Relaxed surfaces of Ge9Rh2V2 (Imm2)

Miller indices refer to the conventional cell with roughly a = 4.0 Å, b = 44.5 Å, c = 5.7 Å. A slab's termination, or an adsorbate's site, needn't be the most stable one. Unless it was free, the lattice is the bulk crystal's, which may come from another functional.

A (010) slab (18 Ge, 4 Rh and 4 V atoms), relaxed in r2SCAN with the first 12 atoms held:
26
Lattice="4.0504 0 0 0 5.713 0 0 0 34.843" pbc="T T F"
Ge 0 4.291 13.393
V 0 1.448 13.469
Rh 2.025 2.88 13.466
Ge 2.025 1.377 15.444
Rh 0 5.653 15.393
V 2.025 4.262 15.533
Ge 0 4.329 17.46
Ge 2.025 2.767 17.562
Ge 0 5.662 19.509
Ge 2.025 1.36 19.566
Ge 2.025 2.848 21.536
Ge 0 4.265 21.534
Ge 0 5.468 7.135
Ge 2.025 1.222 7.569
V 0 1.433 9.345
Rh 2.025 2.792 9.402
Ge 0 4.263 9.382
Rh 0 0.028 11.383
Ge 2.025 1.454 11.44
V 2.025 4.309 11.377
Ge 2.025 1.389 23.531
Ge 0 5.678 23.556
Ge 2.025 2.858 25.542
Ge 0 4.286 25.598
Ge 2.025 0.955 27.051
Ge 0 5.478 27.831

A (010) slab (36 Ge, 8 Rh and 8 V atoms), relaxed in r2SCAN:
52
Lattice="7.0031 0 0 2.3179 6.6084 0 0 0 36.7894" pbc="T T F"
Ge 4.483 5.284 7.488
Ge 0.54 0.454 8.067
Ge 3.64 2.694 8.973
Ge 3.443 0.085 9.189
Ge 8.074 5.694 9.165
Ge 1.219 3.085 9.271
Ge 6.871 2.398 11.237
Ge 4.551 3.295 11.211
Ge 4.621 5.789 11.23
Ge 9.235 6.501 11.278
Ge 8.057 3.232 13.248
Ge 3.525 2.534 13.325
Ge 5.714 6.569 13.264
Ge 8.156 5.784 13.362
V 4.627 0.822 15.274
V 2.28 4.108 15.279
Ge 6.933 2.452 15.378
Rh 4.585 3.268 15.415
Ge 4.588 5.753 15.383
Rh 9.246 6.572 15.412
Rh 3.498 0.017 17.351
V 1.156 0.838 17.35
Ge 3.481 2.485 17.421
Rh 8.16 3.319 17.355
V 5.818 4.143 17.352
Ge 8.14 5.789 17.417
Rh 7.001 0.015 19.434
V 4.659 0.838 19.438
Ge 6.981 2.485 19.372
Rh 4.657 3.321 19.438
V 2.315 4.142 19.439
Ge 4.64 5.789 19.368
Ge 3.429 2.449 21.407
Rh 8.087 3.268 21.377
Ge 8.092 5.756 21.411
Rh 5.744 6.572 21.374
V 1.121 0.804 21.51
V 5.786 4.126 21.516
Ge 6.997 2.48 23.428
Ge 4.555 3.264 23.525
Ge 4.684 5.839 23.464
Ge 9.216 6.537 23.542
Ge 8.076 3.197 25.512
Ge 3.462 2.484 25.559
Ge 8.03 5.702 25.553
Ge 5.71 6.6 25.578
Ge 2.378 6.389 27.518
Ge 6.915 2.39 27.624
Ge 4.602 3.39 27.601
Ge 4.799 5.999 27.816
Ge 1.699 3.758 28.722
Ge 3.324 1.979 29.301

A (071) slab (54 Ge, 12 Rh and 12 V atoms), relaxed in r2SCAN with the first 42 atoms held:
78
Lattice="4.0504 0 0 2.0252 29.8992 0 0 0 29.6046" pbc="T T F"
Ge 4.05 19.668 11.527
Ge 4.05 0.52 11.555
V 2.025 8.8 11.787
Ge 4.05 17.163 11.91
Ge 2.025 6.292 12.033
Ge 2.025 3.861 12.327
Ge 2.025 23.05 12.378
V 4.05 12.274 12.562
Rh 4.05 9.834 12.727
Ge 2.025 20.636 12.758
Ge 4.05 7.413 13.125
Ge 4.05 26.496 13.177
V 2.025 15.742 13.284
Ge 4.05 24.037 13.389
Rh 2.025 13.233 13.624
Ge 2.025 10.757 13.83
V 4.05 19.158 13.996
Ge 2.025 29.888 13.958
Ge 2.025 27.442 14.232
Rh 4.05 16.697 14.351
Ge 4.05 14.231 14.625
Ge 2.025 3.391 14.75
Ge 2.025 0.937 15.012
Rh 2.025 19.984 15.123
Ge 2.025 17.587 15.448
Ge 4.05 6.781 15.486
Ge 4.05 4.34 15.802
Ge 4.05 23.488 15.775
V 2.025 12.621 16.034
Ge 4.05 20.983 16.157
Ge 2.025 10.112 16.28
Ge 2.025 7.681 16.574
Ge 2.025 26.871 16.625
V 4.05 16.094 16.809
Rh 4.05 13.655 16.975
Ge 2.025 24.456 17.005
Ge 2.025 0.418 17.424
Ge 4.05 11.233 17.373
V 2.025 19.563 17.532
Ge 4.05 27.858 17.636
Rh 2.025 17.054 17.872
Ge 2.025 14.578 18.077
Ge 4.051 14.393 7.701
Ge 2.025 15.946 8.166
Ge 4.051 22.326 8.517
Ge 2.025 18.237 9.085
Ge 4.05 19.769 9.093
Ge 2.025 23.122 9.816
V 4.05 15.142 9.998
Ge 4.05 10.021 10.242
Rh 4.05 12.703 10.156
Ge 2.025 25.579 10.161
Ge 4.05 29.465 10.438
Ge 4.051 26.917 10.721
Rh 2.025 16.254 10.758
Ge 2.025 13.775 11.139
Ge 4.05 2.985 11.194
V 2.025 11.176 11.215
Ge 4.051 3.86 18.273
V 4.05 23.003 18.304
Ge 4.05 1.389 18.448
Rh 4.05 20.571 18.631
Ge 4.05 18.079 18.885
Ge 2.025 7.136 19.017
Rh 2.025 24.102 19.31
Ge 4.05 25.603 19.382
Ge 2.026 4.664 19.492
Ge 4.05 8.436 19.564
Ge 2.025 21.655 19.662
Ge 4.05 10.861 19.865
V 2.025 16.444 20.255
Ge 2.025 13.938 20.571
V 4.05 20.026 21.02
Ge 2.025 11.517 21.186
Rh 4.05 17.569 21.265
Ge 4.05 15.147 21.601
Rh 2.025 20.967 21.971
Ge 2.025 18.559 22.165

A (101) slab (72 Ge, 16 Rh and 16 V atoms), relaxed in r2SCAN with the first 30 atoms held:
104
Lattice="7.0031 0 0 -3.5016 22.2294 0 0 0 27.7863" pbc="T T F"
V -0.037 8.003 12.263
V 3.499 10.067 12.287
V -0.002 12.162 12.287
V 3.465 14.226 12.263
Ge 2.289 0 13.912
Ge 5.797 2.002 13.916
Ge 2.256 3.969 13.888
Ge 2.27 8.092 13.898
Ge -1.185 10.143 13.931
Ge 2.317 12.087 13.931
Ge -1.232 14.138 13.898
Ge -1.245 18.26 13.888
Ge 2.295 20.228 13.916
Ge 5.85 6.076 13.954
Ge 2.348 16.153 13.954
Ge 6.965 0 14.744
Ge 3.47 2 14.749
Ge -0.066 4.027 14.724
Ge 3.404 5.974 14.702
Rh -0.074 8.143 14.719
Rh 3.428 14.087 14.719
Ge -0.097 16.256 14.702
Ge 3.435 18.202 14.724
Ge -0.032 20.23 14.749
Rh 3.496 10.07 14.767
Rh -0.006 12.16 14.767
V 4.623 8.003 15.567
V 1.157 10.067 15.591
V 4.658 12.162 15.591
V 1.122 14.226 15.567
Ge 3.549 10.093 7.569
Ge 0.046 12.133 7.569
Ge 0.047 7.902 7.744
Ge 3.548 14.325 7.739
Ge 3.672 5.982 7.824
Ge 0.176 16.246 7.818
Ge 4.69 3.721 8.048
Ge 0.345 2.403 8.089
Ge 1.153 5.667 8.123
Ge -2.341 16.556 8.125
Ge 1.178 18.514 8.05
Ge 3.831 19.795 8.089
Ge 0.621 22.226 8.105
Ge 3.07 22.215 8.07
Ge 2.855 2.096 8.151
Rh 4.71 8.083 8.165
Rh 1.199 10.046 8.209
Rh 4.7 12.182 8.206
Rh 1.208 14.144 8.162
Ge -0.662 20.133 8.157
V 2.377 7.964 8.935
V -1.126 10.106 8.919
V 2.374 12.121 8.918
V -1.124 14.262 8.933
Ge 4.552 3.968 10.542
Ge 1.051 18.262 10.545
Ge 4.566 0.001 10.629
Ge 1.08 2.046 10.557
Ge 1.167 6.087 10.617
Ge 4.641 8.103 10.612
Ge 1.184 10.111 10.639
Ge 4.686 12.117 10.636
Ge 1.139 14.125 10.61
Ge -2.335 16.14 10.617
Ge -2.418 20.18 10.551
Ge 2.209 -0.001 11.427
Ge 2.251 4.051 11.436
Ge 5.749 5.96 11.408
Rh 2.299 8.111 11.436
Rh -1.203 14.117 11.437
Ge 2.245 16.269 11.407
Ge -1.251 18.176 11.436
Ge 5.751 2.015 11.462
Rh -1.151 10.089 11.464
Rh 2.352 12.141 11.465
Ge 2.252 20.217 11.461
Ge -0.05 3.859 17.196
Ge -0.13 8.098 17.244
Ge 3.489 10.22 17.174
Ge -0.011 12.009 17.175
Ge 3.371 14.133 17.243
Ge 3.453 18.373 17.197
Ge -3.456 22.226 17.231
Ge 3.211 1.982 17.267
Ge 3.435 6.105 17.262
Ge -0.068 16.128 17.262
Ge -0.294 20.25 17.266
Ge 4.617 0 17.482
Ge 4.544 3.993 17.612
Ge 1.043 18.239 17.607
Rh 4.491 8.211 18.03
Rh 0.989 14.021 18.028
Ge 0.945 5.903 18.125
Rh 1.202 10.074 18.134
Rh 4.704 12.157 18.131
Ge -2.559 16.33 18.133
Ge 0.994 1.963 18.467
Ge -2.505 20.266 18.476
V 2.122 7.874 18.682
V -1.38 14.356 18.674
V -1.244 10.153 18.889
V 2.257 12.078 18.889
Ge 3.332 9.694 19.888
Ge -0.171 12.542 19.889

A (101) slab (72 Ge, 16 Rh and 16 V atoms), relaxed in r2SCAN with the first 30 atoms held:
104
Lattice="7.0031 0 0 -3.5016 22.2294 0 0 0 27.7863" pbc="T T F"
V -0.037 8.003 12.263
V 3.499 10.067 12.287
V -0.002 12.162 12.287
V 3.465 14.226 12.263
Ge 2.289 0 13.912
Ge 5.797 2.002 13.916
Ge 2.256 3.969 13.888
Ge 2.27 8.092 13.898
Ge -1.185 10.143 13.931
Ge 2.317 12.087 13.931
Ge -1.232 14.138 13.898
Ge -1.245 18.26 13.888
Ge 2.295 20.228 13.916
Ge 5.85 6.076 13.954
Ge 2.348 16.153 13.954
Ge 6.965 0 14.744
Ge 3.47 2 14.749
Ge -0.066 4.027 14.724
Ge 3.404 5.974 14.702
Rh -0.074 8.143 14.719
Rh 3.428 14.087 14.719
Ge -0.097 16.256 14.702
Ge 3.435 18.202 14.724
Ge -0.032 20.23 14.749
Rh 3.496 10.07 14.767
Rh -0.006 12.16 14.767
V 4.623 8.003 15.567
V 1.157 10.067 15.591
V 4.658 12.162 15.591
V 1.122 14.226 15.567
Ge 3.547 10.095 7.57
Ge 0.045 12.135 7.57
Ge 0.045 7.906 7.741
Ge 3.547 14.324 7.741
Ge 3.672 5.988 7.812
Ge 0.172 16.243 7.815
Ge 3.899 0.002 8.07
Ge 2.669 2.122 8.126
Ge 0.156 2.404 8.098
Ge 4.581 3.69 8.075
Ge 1.153 5.672 8.124
Ge -2.348 16.558 8.124
Ge 1.082 18.543 8.075
Ge 3.658 19.832 8.097
Ge -0.831 20.11 8.126
Ge 6.324 0.003 8.157
Rh 4.709 8.084 8.159
Rh 1.196 10.047 8.205
Rh 4.697 12.183 8.205
Rh 1.207 14.147 8.159
V 2.374 7.963 8.937
V -1.13 10.109 8.922
V 2.372 12.121 8.922
V -1.127 14.267 8.937
Ge 1.098 2.055 10.54
Ge -2.403 20.176 10.539
Ge 4.606 0.001 10.584
Ge 4.546 3.97 10.562
Ge 1.167 6.087 10.62
Ge 4.639 8.105 10.61
Ge 1.183 10.113 10.637
Ge 4.684 12.117 10.637
Ge 1.138 14.125 10.61
Ge -2.334 16.142 10.62
Ge 1.045 18.26 10.562
Ge 2.229 0.001 11.415
Ge 2.246 4.051 11.445
Ge 5.746 5.962 11.404
Rh 2.297 8.116 11.432
Rh -1.205 14.113 11.432
Ge 2.244 16.267 11.404
Ge -1.256 18.179 11.445
Ge 5.762 2.016 11.46
Rh -1.151 10.088 11.461
Rh 2.351 12.141 11.461
Ge 2.261 20.214 11.459
Ge 0.048 0 17.23
Ge -0.049 3.856 17.196
Ge -0.126 8.097 17.246
Ge 3.49 10.223 17.173
Ge -0.011 12.006 17.173
Ge 3.375 14.133 17.246
Ge 3.452 18.373 17.197
Ge 3.217 1.98 17.265
Ge 3.445 6.098 17.268
Ge -0.057 16.132 17.268
Ge -0.286 20.25 17.265
Ge 4.621 0 17.496
Ge 4.549 3.987 17.628
Ge 1.046 18.243 17.63
Rh 4.492 8.213 18.024
Rh 0.99 14.016 18.024
Ge 0.949 5.899 18.122
Rh 1.201 10.074 18.136
Rh 4.703 12.156 18.136
Ge -2.552 16.331 18.123
Ge 1.003 1.963 18.465
Ge -2.5 20.266 18.466
V 2.129 7.869 18.673
V -1.372 14.361 18.673
V -1.24 10.148 18.893
V 2.262 12.082 18.893
Ge 3.328 9.698 19.88
Ge -0.174 12.532 19.88

A (0 11 1) slab (72 Ge, 16 Rh and 16 V atoms), relaxed in r2SCAN with the first 30 atoms held:
104
Lattice="4.0504 0 0 2.0252 38.4897 0 0 0 28.7418" pbc="T T F"
V 4.05 18.691 13.1
V 2.025 8.101 13.231
V 4.05 11.66 13.22
V 2.025 15.202 13.159
Rh 4.05 9.317 13.92
Ge 4.05 23.307 13.879
Ge 4.05 2.284 13.986
Ge 2.025 5.709 14.024
Rh 2.025 12.831 14.045
Rh 4.05 16.369 13.989
Rh 2.025 19.746 14.017
Ge 2.025 26.794 13.962
Ge 4.05 30.332 13.981
Ge 2.025 33.812 13.993
Ge 4.05 37.305 14.015
Ge 4.05 27.98 14.73
Ge 2.025 3.403 14.848
Ge 4.05 7.044 14.843
Ge 2.025 10.461 14.792
Ge 4.05 14.024 14.8
Ge 4.05 20.949 14.805
Ge 2.025 31.487 14.801
Ge 4.05 34.969 14.812
Ge 2.025 38.464 14.832
Ge 2.025 17.479 14.863
Ge 2.025 24.523 14.865
V 4.05 23.355 16.399
V 2.025 12.765 16.53
V 4.05 16.324 16.52
V 2.025 19.866 16.459
Ge 4.05 20.415 6.964
Ge 4.05 13.375 7.186
Ge 2.025 14.582 7.99
Ge 2.025 21.449 7.965
Ge 4.05 25.288 8.128
Ge 2.025 23.842 8.21
Ge 4.05 18.275 8.255
Ge 4.05 11.172 8.352
Ge 2.025 16.887 8.584
V 4.05 13.886 9.819
V 2.025 10.468 9.861
V 4.05 6.987 10.06
V 2.025 3.462 10.158
Rh 2.025 15.147 10.525
Ge 2.025 22.206 10.517
Ge 2.025 36.222 10.477
Ge 2.025 1.065 10.589
Rh 4.05 4.651 10.636
Ge 4.05 18.731 10.644
Ge 4.05 25.673 10.583
Ge 4.05 32.828 10.632
Rh 2.025 8.142 10.725
Rh 4.05 11.69 10.792
Ge 2.025 29.188 11.037
Ge 4.05 23.341 11.412
Ge 4.05 2.362 11.529
Ge 2.025 5.795 11.472
Ge 4.05 9.339 11.491
Ge 2.025 12.874 11.548
Ge 4.05 16.282 11.505
Ge 2.025 26.783 11.467
Ge 4.05 30.49 11.468
Ge 2.025 33.958 11.469
Ge 4.05 37.235 11.483
Ge 2.025 19.956 11.593
Rh 4.05 13.967 17.245
Ge 4.05 27.997 17.168
Ge 4.05 6.995 17.302
Ge 2.025 10.37 17.307
Rh 2.025 17.507 17.349
Rh 4.05 21.061 17.293
Rh 2.025 24.481 17.308
Ge 2.025 31.658 17.268
Ge 4.05 0.096 17.358
Ge 2.025 3.291 17.37
Ge 4.05 34.84 17.395
Ge 4.05 4.615 17.742
Ge 2.025 36.176 17.735
Ge 2.025 29.298 17.887
Ge 2.025 15.132 18.067
Ge 4.05 18.724 18.121
Ge 2.025 22.206 18.124
Ge 4.05 25.675 18.051
Ge 2.025 8.057 18.215
Ge 4.05 11.675 18.221
Ge 4.05 32.531 18.405
Ge 2.025 1.037 18.466
V 4.05 28.278 19.747
V 2.025 17.468 19.821
V 4.05 21.102 19.833
V 2.025 24.695 19.78
Rh 2.025 29.466 20.28
Rh 4.05 25.954 20.481
Ge 4.05 9.631 20.562
Ge 2.025 15.048 20.644
Rh 4.05 18.701 20.564
Rh 2.025 22.316 20.553
Ge 2.025 8.199 20.67
Ge 4.05 12.03 20.752
Ge 2.025 19.925 21.131
Ge 4.05 23.56 21.129
Ge 2.025 27.182 21.118
Ge 4.05 16.423 21.337
Ge 2.025 12.912 21.876

A (0 11 1) slab (72 Ge, 16 Rh and 16 V atoms), relaxed in r2SCAN with the first 30 atoms held:
104
Lattice="4.0504 0 0 2.0252 38.4897 0 0 0 28.7418" pbc="T T F"
V 4.05 18.691 13.1
V 2.025 8.101 13.231
V 4.05 11.66 13.22
V 2.025 15.202 13.159
Rh 4.05 9.317 13.92
Ge 4.05 23.307 13.879
Ge 4.05 2.284 13.986
Ge 2.025 5.709 14.024
Rh 2.025 12.831 14.045
Rh 4.05 16.369 13.989
Rh 2.025 19.746 14.017
Ge 2.025 26.794 13.962
Ge 4.05 30.332 13.981
Ge 2.025 33.812 13.993
Ge 4.05 37.305 14.015
Ge 4.05 27.98 14.73
Ge 2.025 3.403 14.848
Ge 4.05 7.044 14.843
Ge 2.025 10.461 14.792
Ge 4.05 14.024 14.8
Ge 4.05 20.949 14.805
Ge 2.025 31.487 14.801
Ge 4.05 34.969 14.812
Ge 2.025 38.464 14.832
Ge 2.025 17.479 14.863
Ge 2.025 24.523 14.865
V 4.05 23.355 16.399
V 2.025 12.765 16.53
V 4.05 16.324 16.52
V 2.025 19.866 16.459
Ge 4.05 20.451 6.973
Ge 4.05 13.353 7.218
Ge 2.025 14.578 7.998
Ge 2.025 21.493 7.997
Ge 2.025 23.895 8.201
Ge 4.05 25.332 8.201
Ge 4.05 18.294 8.251
Ge 4.05 11.13 8.364
Ge 2.025 16.892 8.598
V 4.05 13.883 9.832
V 2.025 10.461 9.867
V 4.05 6.966 10.064
V 2.025 3.425 10.166
Ge 2.025 36.245 10.35
Rh 2.025 15.146 10.532
Ge 2.025 22.198 10.531
Ge 2.025 29.177 10.452
Ge 2.025 1.024 10.599
Rh 4.05 4.627 10.648
Ge 4.05 18.735 10.643
Rh 2.025 8.127 10.729
Ge 4.05 25.713 10.656
Rh 4.05 11.683 10.794
Ge 4.05 32.636 11.179
Ge 4.05 23.355 11.404
Ge 4.05 2.334 11.531
Ge 2.025 5.777 11.47
Ge 4.05 9.324 11.487
Ge 4.05 16.285 11.506
Ge 2.025 26.901 11.467
Ge 4.05 30.208 11.463
Ge 2.025 34.006 11.452
Ge 4.05 37.179 11.496
Ge 2.025 12.87 11.552
Ge 2.025 19.955 11.597
Rh 4.05 13.967 17.244
Ge 4.05 28.014 17.175
Ge 4.05 0.124 17.35
Ge 4.05 6.985 17.3
Ge 2.025 10.367 17.309
Rh 2.025 17.505 17.35
Rh 4.05 21.059 17.294
Rh 2.025 24.485 17.316
Ge 2.025 31.681 17.263
Ge 2.025 3.278 17.373
Ge 4.05 34.83 17.386
Ge 4.05 4.605 17.748
Ge 2.025 36.197 17.661
Ge 2.025 29.32 17.919
Ge 2.025 15.131 18.069
Ge 4.05 18.723 18.123
Ge 2.025 22.209 18.121
Ge 4.05 25.674 18.054
Ge 2.025 8.051 18.215
Ge 4.05 11.676 18.216
Ge 4.05 32.531 18.443
Ge 2.025 1.04 18.506
V 4.05 28.292 19.723
V 2.025 17.47 19.821
V 4.05 21.108 19.832
V 2.025 24.71 19.781
Rh 2.025 29.476 20.319
Rh 4.05 25.97 20.482
Ge 4.05 9.623 20.571
Ge 2.025 15.051 20.645
Rh 4.05 18.704 20.566
Rh 2.025 22.322 20.55
Ge 2.025 8.192 20.671
Ge 4.05 12.022 20.748
Ge 2.025 19.931 21.129
Ge 4.05 23.57 21.12
Ge 2.025 27.189 21.123
Ge 4.05 16.428 21.341
Ge 2.025 12.909 21.866
